Relaxed structures: P4/nmm SnO(001) on Cmc21 Bi2SiO5(100)

2 cells of SnO(001) on 1 of Bi2SiO5(100), with [1-10] along [001]; the film is strained by +1.8% and −1.1% in the plane and +0.3% along its normal. The learned potential PET-MAD placed the film on the substrate, for up to three pairs of terminations. DFT then relaxed up to 6 Å on each side of the interface, with the rest of the substrate held and the rest of the film rigid, and the same atoms of each slab alone.

The interface (12 Bi, 50 O, 6 Si and 20 Sn atoms), relaxed in r2SCAN+rVV10:
88
Lattice="5.3101 0 0 0 5.467 0 0 0 60.48" pbc="T T F"
O 4.332 0.545 7.238
O 1.677 4.925 7.238
Bi 2.576 0.997 8.226
Bi 5.229 4.471 8.225
O 0.497 0.622 9.662
O 3.154 4.851 9.664
O 4.14 2.574 10.568
O 1.484 2.9 10.568
Si 0.269 1.761 10.78
Si 2.924 3.71 10.78
O 0.339 1.185 12.286
O 2.995 4.289 12.284
Bi 2.676 1.211 13.299
Bi 0.021 4.256 13.299
O 4.106 0.052 14.582
O 1.451 2.681 14.594
O 4.106 2.786 14.594
O 1.451 5.415 14.582
Bi 0.021 1.523 15.876
Bi 2.676 3.944 15.876
O 3.047 1.783 16.982
O 0.392 3.684 16.982
O 1.522 0.13 18.371
Si 2.939 0.979 18.371
Si 0.284 4.488 18.371
O 4.177 5.337 18.371
O 3.047 1.783 19.761
O 0.392 3.684 19.761
Bi 0.021 1.523 20.866
Bi 2.676 3.944 20.866
O 1.451 2.681 22.149
O 4.106 2.786 22.149
O 4.106 0.052 22.161
O 1.451 5.415 22.161
Bi 2.676 1.211 23.444
Bi 0.021 4.256 23.444
O 0.332 1.154 24.458
O 2.988 4.312 24.457
Si 0.33 1.753 25.956
Si 2.985 3.714 25.956
O 1.756 2.595 26.151
O 4.411 2.871 26.151
O 0.112 0.644 27.103
O 2.766 4.823 27.102
Bi 3.384 1.046 28.515
Bi 0.729 4.42 28.514
O 1.586 0.588 29.503
O 4.24 4.876 29.501
Sn 4.509 1.412 31.528
Sn 1.853 4.047 31.528
O 0.499 0 32.564
O 3.154 5.459 32.564
O 0.49 2.715 32.771
O 3.145 2.744 32.771
Sn 1.828 1.329 33.808
Sn 4.483 4.129 33.808
Sn 4.49 1.363 36.295
Sn 1.835 4.097 36.295
O 0.507 2.728 37.443
O 3.163 2.731 37.444
O 0.508 5.464 37.444
O 3.162 5.462 37.443
Sn 1.836 1.364 38.592
Sn 4.491 4.097 38.592
Sn 4.49 1.363 41.081
Sn 1.835 4.097 41.081
O 0.507 2.728 42.229
O 3.163 2.731 42.23
O 0.508 5.464 42.23
O 3.162 5.462 42.229
Sn 1.836 1.364 43.377
Sn 4.491 4.097 43.377
Sn 4.49 1.363 45.866
Sn 1.835 4.097 45.866
O 0.507 2.728 47.014
O 3.163 2.731 47.015
O 0.508 5.464 47.015
O 3.162 5.462 47.014
Sn 1.836 1.364 48.163
Sn 4.491 4.097 48.163
Sn 4.494 1.373 50.753
Sn 1.838 4.106 50.753
O 0.51 0.006 51.902
O 3.164 0.006 51.902
O 0.509 2.739 51.902
O 3.165 2.739 51.902
Sn 1.839 1.373 53.059
Sn 4.494 4.107 53.059

The strained slab of P4/nmm SnO(001) alone (20 O and 20 Sn atoms), relaxed in r2SCAN+rVV10:
40
Lattice="5.3101 0 0 0 5.467 0 0 0 35.84" pbc="T T F"
Sn 4.532 1.358 7.145
Sn 1.877 4.092 7.144
O 0.549 2.726 8.298
O 3.204 2.725 8.298
O 0.549 5.458 8.298
O 3.204 5.458 8.298
Sn 1.876 1.358 9.446
Sn 4.531 4.091 9.448
Sn 4.531 1.353 11.987
Sn 1.876 4.087 11.987
O 0.548 2.718 13.135
O 3.204 2.72 13.136
O 0.549 5.454 13.136
O 3.203 5.451 13.135
Sn 1.877 1.354 14.283
Sn 4.532 4.087 14.283
Sn 4.531 1.353 16.772
Sn 1.876 4.087 16.772
O 0.548 2.718 17.921
O 3.204 2.72 17.922
O 0.549 5.454 17.922
O 3.203 5.451 17.921
Sn 1.877 1.354 19.069
Sn 4.532 4.087 19.069
Sn 4.531 1.353 21.558
Sn 1.876 4.087 21.558
O 0.548 2.718 22.706
O 3.204 2.72 22.707
O 0.549 5.454 22.707
O 3.203 5.451 22.706
Sn 1.877 1.354 23.855
Sn 4.532 4.087 23.855
Sn 4.535 1.362 26.445
Sn 1.88 4.096 26.445
O 0.55 2.729 27.593
O 3.206 2.729 27.594
O 0.551 5.462 27.594
O 3.205 5.462 27.593
Sn 1.88 1.363 28.751
Sn 4.535 4.097 28.751
